Relaxed structures: Im-3m Nb(110) on P31c Si3N4(10-10)

11 cells of Nb(110) on 2 of Si3N4(10-10), with [1-13] along [0001]; the film is strained by +2.8% and +0.2% in the plane and −2.2% along its normal. The learned potential PET-MAD placed the film on the substrate, for up to three pairs of terminations. DFT then relaxed up to 6 Å on each side of the interface, with the rest of the substrate held and the rest of the film rigid, and the same atoms of each slab alone.

The interface (N96Nb55Si72), relaxed in r2SCAN+rVV10:
223
Lattice="5.6136 0 0 0 15.4883 0 0 0 44.8" pbc="T T F"
N 0.843 6.242 7.037
N 0.843 13.987 7.037
N 1.518 1.291 7.221
N 1.518 9.035 7.221
N 2.784 3.973 7.619
N 2.784 11.717 7.619
Si 0.678 0.008 7.729
Si 0.678 7.752 7.729
Si 1.839 5.329 7.92
Si 1.839 13.073 7.92
Si 1.753 2.566 8.23
Si 1.753 10.31 8.23
Si 4.159 3.574 8.888
Si 4.159 11.318 8.888
N 0.137 2.799 9.125
N 0.137 10.543 9.125
N 5.445 0 9.271
N 5.445 7.744 9.271
N 3.015 2.407 9.428
N 3.015 10.151 9.428
N 1.544 5.553 9.594
N 1.544 13.297 9.594
N 4.273 5.07 9.793
N 4.273 12.814 9.793
Si 5.596 6.179 10.048
Si 5.596 13.924 10.048
Si 5.58 1.431 10.316
Si 5.58 9.175 10.316
Si 2.796 5.232 10.711
Si 2.796 12.976 10.711
Si 2.785 2.238 11.077
Si 2.785 9.982 11.077
N 1.443 1.181 11.29
N 1.443 8.926 11.29
N 4.348 1.651 11.577
N 4.348 9.395 11.577
N 2.494 3.848 11.681
N 0.181 6.541 11.736
N 2.494 11.592 11.681
N 0.181 14.285 11.736
N 2.994 6.516 11.83
N 2.994 14.26 11.83
Si 1.587 7.454 12.192
Si 1.587 15.198 12.192
Si 4.447 6.429 12.777
Si 4.447 14.173 12.777
Si 4.447 1.629 13.321
Si 2.806 4.094 13.349
Si 4.447 9.373 13.321
Si 2.806 11.838 13.349
N 4.337 4.9 13.594
N 4.337 12.644 13.594
N 1.644 0 13.899
N 4.45 0 13.899
N 0.218 2.452 13.92
N 3.025 2.452 13.878
N 1.644 7.744 13.899
N 4.45 7.744 13.899
N 0.218 10.196 13.92
N 3.025 10.196 13.878
N 1.53 4.9 14.204
N 1.53 12.644 14.204
Si 5.612 4.094 14.448
Si 5.612 11.838 14.448
Si 1.64 1.629 14.477
Si 1.64 9.373 14.477
Si 1.64 6.429 15.02
Si 1.64 14.173 15.02
Si 4.447 7.431 15.598
Si 4.447 15.175 15.598
N 0.218 6.5 16.012
N 3.025 6.536 16.033
N 0.218 14.244 16.012
N 3.025 14.281 16.033
N 5.298 3.872 16.134
N 5.298 11.616 16.134
N 1.53 1.687 16.21
N 1.53 9.431 16.21
N 4.337 1.158 16.515
N 4.337 8.902 16.515
Si 5.612 2.301 16.785
Si 5.612 10.045 16.785
Si 5.612 5.221 17.169
Si 5.612 12.966 17.169
Si 2.806 1.349 17.335
Si 2.806 9.093 17.335
Si 2.806 6.173 17.719
Si 2.806 13.917 17.719
N 1.53 5.03 17.989
N 1.53 12.774 17.989
N 4.337 5.559 18.295
N 4.337 13.303 18.295
N 2.491 0 18.37
N 2.491 7.744 18.37
N 3.025 2.628 18.493
N 0.218 2.664 18.472
N 0.218 10.409 18.472
N 3.025 10.372 18.493
Si 1.64 3.558 18.906
Si 1.64 11.303 18.906
Si 4.447 2.557 19.484
Si 4.447 10.301 19.484
Si 4.447 5.501 20.027
Si 4.447 13.245 20.027
Si 2.806 0.222 20.056
Si 2.806 7.966 20.056
N 4.337 1.028 20.3
N 4.337 8.772 20.3
N 1.644 3.872 20.605
N 4.45 3.872 20.605
N 0.218 6.324 20.626
N 3.025 6.324 20.584
N 1.644 11.616 20.605
N 4.45 11.616 20.605
N 0.218 14.068 20.626
N 3.025 14.068 20.584
N 1.53 1.028 20.911
N 1.53 8.772 20.911
Si 5.612 0.222 21.155
Si 1.64 5.501 21.184
Si 5.612 7.966 21.155
Si 1.64 13.245 21.184
Si 1.682 2.555 21.725
Si 1.61 10.304 21.699
Si 4.485 3.553 22.307
Si 4.418 11.311 22.311
N 0.274 2.638 22.717
N 3.073 2.643 22.746
N 0.194 10.371 22.69
N 2.988 10.404 22.695
N 5.274 7.744 22.843
N 5.325 0.002 22.857
N 1.518 5.547 22.92
N 1.532 13.32 22.916
N 4.344 5.039 23.201
N 4.313 12.753 23.285
Si 5.61 6.179 23.502
Si 0.003 13.912 23.519
Si 0.12 1.345 23.866
Si 5.556 9.113 23.854
Si 2.82 5.256 24.017
Si 2.768 12.991 24.099
Si 2.683 10.047 24.349
Si 2.916 2.272 24.442
N 1.637 1.131 24.724
N 1.43 8.902 24.728
N 4.252 9.579 24.903
N 4.505 1.77 25.005
N 2.255 11.59 25.017
N 2.613 3.883 25.077
N 2.968 6.611 25.087
N 0.153 6.515 25.212
N 0.264 14.232 25.205
N 3.064 14.239 25.265
Si 1.568 7.435 25.742
Si 1.669 15.162 25.82
Si 4.323 6.65 26.132
Si 4.504 14.18 26.23
Si 4.268 9.693 26.613
Si 1.645 11.402 26.623
Si 4.955 1.782 26.694
Si 2.803 4.116 26.755
N 2.557 9.983 27.147
N 4.464 8.049 27.181
N 4.618 0.096 27.301
N 4.009 5.397 27.298
N 3.564 2.677 27.413
N 4.465 12.914 27.429
Nb 0.872 0.035 28.542
Nb 0.371 9.862 28.506
Nb 2.782 8.374 28.633
Nb 3.441 11.367 28.595
Nb 0.591 12.721 28.599
Nb 1.565 2.739 28.67
Nb 4.706 4.028 28.803
Nb 2.226 5.623 28.766
Nb 5.302 6.909 28.773
Nb 3.436 14.213 28.76
Nb 3.923 1.319 29.069
Nb 1.734 10.559 30.945
Nb 0.652 4.904 31.04
Nb 3.725 6.322 31.037
Nb 1.205 7.73 31.008
Nb 4.297 9.149 30.973
Nb 4.766 11.94 30.998
Nb 2.128 13.311 31.024
Nb 5.162 14.722 31.045
Nb 2.545 0.62 31.126
Nb 0.104 2.083 31.094
Nb 3.164 3.509 31.1
Nb 4.227 1.381 33.292
Nb 1.675 2.789 33.292
Nb 4.737 4.197 33.292
Nb 2.186 5.606 33.292
Nb 5.248 7.013 33.292
Nb 2.696 8.421 33.292
Nb 0.144 9.83 33.292
Nb 3.207 11.238 33.292
Nb 0.655 12.646 33.292
Nb 3.717 14.054 33.292
Nb 1.165 15.462 33.292
Nb 2.693 0.678 35.597
Nb 0.141 2.086 35.597
Nb 3.203 3.495 35.597
Nb 0.651 4.903 35.597
Nb 3.713 6.311 35.597
Nb 1.162 7.719 35.597
Nb 4.224 9.127 35.597
Nb 1.672 10.535 35.597
Nb 4.734 11.943 35.597
Nb 2.183 13.351 35.597
Nb 5.245 14.759 35.597
Nb 4.218 1.38 37.78
Nb 1.666 2.788 37.78
Nb 4.728 4.196 37.78
Nb 2.177 5.604 37.78
Nb 5.239 7.012 37.78
Nb 2.687 8.42 37.78
Nb 0.135 9.828 37.78
Nb 3.197 11.236 37.78
Nb 0.646 12.644 37.78
Nb 3.708 14.052 37.78
Nb 1.156 15.46 37.78

The strained slab of Im-3m Nb(110) alone (Nb55), relaxed in r2SCAN+rVV10:
55
Lattice="5.6136 0 0 0 15.4883 0 0 0 22.4" pbc="T T F"
Nb 4.182 1.389 6.729
Nb 1.631 2.796 6.729
Nb 4.693 4.205 6.729
Nb 2.142 5.615 6.729
Nb 5.203 7.022 6.729
Nb 2.652 8.429 6.729
Nb 0.102 9.837 6.729
Nb 3.162 11.246 6.729
Nb 0.612 12.655 6.729
Nb 3.672 14.063 6.729
Nb 1.121 15.47 6.729
Nb 2.657 0.688 8.916
Nb 0.106 2.096 8.916
Nb 3.168 3.504 8.916
Nb 0.616 4.912 8.915
Nb 3.678 6.321 8.916
Nb 1.127 7.729 8.916
Nb 4.189 9.137 8.916
Nb 1.637 10.545 8.916
Nb 4.699 11.953 8.915
Nb 2.147 13.361 8.916
Nb 5.209 14.769 8.916
Nb 4.193 1.396 11.201
Nb 1.642 2.804 11.201
Nb 4.704 4.212 11.201
Nb 2.152 5.62 11.201
Nb 5.214 7.028 11.201
Nb 2.662 8.436 11.201
Nb 0.111 9.844 11.201
Nb 3.173 11.252 11.201
Nb 0.621 12.66 11.201
Nb 3.683 14.068 11.201
Nb 1.131 15.476 11.201
Nb 2.659 0.693 13.507
Nb 0.107 2.101 13.507
Nb 3.169 3.509 13.507
Nb 0.618 4.917 13.507
Nb 3.68 6.325 13.507
Nb 1.128 7.733 13.507
Nb 4.19 9.141 13.507
Nb 1.638 10.549 13.507
Nb 4.7 11.957 13.507
Nb 2.149 13.365 13.507
Nb 5.211 14.773 13.507
Nb 4.184 1.394 15.689
Nb 1.633 2.802 15.689
Nb 4.694 4.21 15.689
Nb 2.143 5.618 15.689
Nb 5.205 7.026 15.689
Nb 2.653 8.434 15.689
Nb 0.102 9.842 15.689
Nb 3.163 11.25 15.689
Nb 0.612 12.658 15.689
Nb 3.674 14.066 15.689
Nb 1.122 15.475 15.689

The interface (N96Nb55Si72), relaxed in r2SCAN+rVV10:
223
Lattice="5.6136 0 0 0 15.4883 0 0 0 43.2" pbc="T T F"
Si 5.57 0.753 6.744
Si 5.57 8.497 6.744
N 1.598 1.053 6.886
N 1.598 8.797 6.886
N 2.188 3.832 7.021
N 2.188 11.576 7.021
N 4.275 1.631 7.216
N 0.08 6.882 7.236
N 4.275 9.376 7.216
N 0.08 14.626 7.236
Si 2.639 2.337 7.368
Si 2.639 10.081 7.368
N 2.951 6.314 7.593
N 2.951 14.058 7.593
Si 1.681 7.311 7.847
Si 1.681 15.055 7.847
Si 2.659 4.718 8.336
Si 2.659 12.462 8.336
Si 4.455 6.425 8.355
Si 4.455 14.169 8.355
Si 4.406 1.581 9.035
N 4.346 4.861 9.032
Si 4.406 9.325 9.035
N 4.346 12.605 9.032
N 2.893 2.305 9.185
N 2.893 10.049 9.185
N 0.167 2.429 9.523
N 1.585 7.73 9.516
N 4.462 7.704 9.53
N 0.167 10.174 9.523
N 4.462 15.448 9.53
N 1.585 15.474 9.516
N 1.467 4.974 9.65
N 1.467 12.718 9.65
Si 1.6 1.611 10.047
Si 5.582 4.106 9.961
Si 1.6 9.356 10.047
Si 5.582 11.85 9.961
Si 1.617 6.413 10.6
Si 1.617 14.157 10.6
Si 4.442 7.4 11.202
Si 4.442 15.145 11.202
N 0.223 6.506 11.621
N 3.018 6.502 11.598
N 0.223 14.25 11.621
N 3.018 14.246 11.598
N 5.298 3.872 11.693
N 5.298 11.616 11.693
N 1.53 1.687 11.769
N 1.53 9.431 11.769
N 4.337 1.158 12.074
N 4.337 8.902 12.074
Si 5.612 2.301 12.344
Si 5.612 10.045 12.344
Si 5.612 5.221 12.728
Si 5.612 12.966 12.728
Si 2.806 1.349 12.894
Si 2.806 9.093 12.894
Si 2.806 6.173 13.278
Si 2.806 13.917 13.278
N 1.53 5.03 13.548
N 1.53 12.774 13.548
N 2.491 0 13.929
N 4.337 5.559 13.854
N 2.491 7.744 13.929
N 4.337 13.303 13.854
N 0.218 2.664 14.031
N 0.218 10.409 14.031
N 3.025 2.628 14.052
N 3.025 10.372 14.052
Si 1.64 3.558 14.465
Si 1.64 11.303 14.465
Si 4.447 2.557 15.043
Si 4.447 10.301 15.043
Si 2.806 0.222 15.615
Si 4.447 5.501 15.586
Si 2.806 7.966 15.615
Si 4.447 13.245 15.586
N 4.337 1.028 15.859
N 4.337 8.772 15.859
N 3.025 6.324 16.143
N 3.025 14.068 16.143
N 1.644 3.872 16.165
N 4.45 3.872 16.165
N 0.218 6.324 16.186
N 1.644 11.616 16.165
N 4.45 11.616 16.165
N 0.218 14.068 16.186
N 1.53 1.028 16.47
N 1.53 8.772 16.47
Si 5.612 0.222 16.714
Si 1.64 5.501 16.743
Si 5.612 7.966 16.714
Si 1.64 13.245 16.743
Si 1.64 2.557 17.286
Si 1.64 10.301 17.286
Si 4.447 3.558 17.864
Si 4.447 11.303 17.864
N 0.218 2.628 18.277
N 3.025 2.664 18.298
N 0.218 10.372 18.277
N 3.025 10.409 18.298
N 5.298 0 18.4
N 5.298 7.744 18.4
N 1.53 5.559 18.475
N 1.53 13.303 18.475
N 4.337 5.03 18.78
N 4.337 12.774 18.78
Si 5.612 6.173 19.051
Si 5.612 13.917 19.051
Si 5.612 1.349 19.435
Si 5.612 9.093 19.435
Si 2.806 5.221 19.601
Si 2.806 12.966 19.601
Si 2.806 2.301 19.985
Si 2.806 10.045 19.985
N 1.53 1.158 20.255
N 1.53 8.902 20.255
N 4.345 9.432 20.536
N 4.327 1.685 20.559
N 2.505 11.634 20.649
N 2.497 3.887 20.66
N 0.238 6.493 20.728
N 3.048 6.504 20.731
N 0.211 14.265 20.744
N 3.028 14.226 20.781
Si 1.652 7.402 21.143
Si 1.637 15.154 21.18
Si 4.459 6.437 21.73
Si 4.452 14.179 21.781
Si 4.392 1.67 22.297
Si 4.492 9.421 22.257
Si 2.812 11.905 22.346
Si 2.77 4.145 22.361
N 4.298 4.976 22.666
N 3.068 10.237 22.748
N 4.338 12.698 22.713
N 2.95 2.479 22.847
N 1.679 7.732 22.817
N 4.528 7.769 22.803
N 4.403 0.026 22.863
N 0.133 2.568 22.864
N 0.23 10.287 22.866
N 1.598 15.48 22.874
Si 1.673 9.399 23.224
Si 1.517 1.643 23.326
N 1.541 4.953 23.314
N 1.536 12.691 23.265
Si 5.575 4.186 23.571
Si 0.024 11.886 23.595
Si 1.705 6.523 24.105
Si 1.58 14.221 24.121
Si 4.642 7.386 24.478
Si 4.335 15.203 24.572
N 1.76 9.449 24.901
N 1.378 1.67 25.047
N 3.075 6.943 25.104
N 0.171 14.456 25.14
N 0.362 6.619 25.175
N 2.929 14.35 25.215
N 4.201 1.295 25.253
N 5.252 3.989 25.277
N 4.637 8.937 25.281
N 5.572 11.655 25.365
Si 5.508 2.358 25.745
Si 0.361 10.008 25.669
Si 2.815 2.208 25.811
Si 2.991 8.697 25.817
Nb 0.451 5.21 27.022
Nb 4.364 13.682 26.984
Nb 1.427 15.015 26.961
Nb 1.652 12.335 27.122
Nb 5.384 7.953 27.324
Nb 3.699 3.926 27.398
Nb 2.91 6.606 27.398
Nb 4.581 11.02 27.521
Nb 4.187 0.972 27.617
Nb 1.236 2.35 27.891
Nb 2.034 9.634 27.855
Nb 0.334 13.045 29.572
Nb 2.899 14.394 29.573
Nb 5.561 0.257 29.74
Nb 1.96 4.596 29.704
Nb 4.487 5.974 29.686
Nb 1.365 7.331 29.728
Nb 3.309 11.702 29.696
Nb 5.042 3.189 29.79
Nb 3.871 8.756 29.761
Nb 0.645 10.288 29.832
Nb 2.564 1.693 29.863
Nb 3.934 1.05 31.989
Nb 0.872 2.458 31.989
Nb 3.424 3.866 31.989
Nb 0.362 5.275 31.989
Nb 2.914 6.683 31.989
Nb 5.465 8.091 31.989
Nb 2.403 9.499 31.989
Nb 4.955 10.907 31.989
Nb 1.893 12.315 31.989
Nb 4.444 13.723 31.989
Nb 1.383 15.131 31.989
Nb 5.462 0.345 34.295
Nb 2.4 1.753 34.295
Nb 4.952 3.161 34.295
Nb 1.89 4.569 34.295
Nb 4.441 5.977 34.295
Nb 1.379 7.386 34.295
Nb 3.931 8.793 34.295
Nb 0.869 10.201 34.295
Nb 3.421 11.61 34.295
Nb 0.359 13.018 34.295
Nb 2.91 14.426 34.295
Nb 3.925 1.052 36.477
Nb 0.863 2.46 36.477
Nb 3.415 3.868 36.477
Nb 0.353 5.276 36.477
Nb 2.904 6.684 36.477
Nb 5.456 8.092 36.477
Nb 2.394 9.5 36.477
Nb 4.946 10.908 36.477
Nb 1.884 12.316 36.477
Nb 4.435 13.724 36.477
Nb 1.373 15.132 36.477
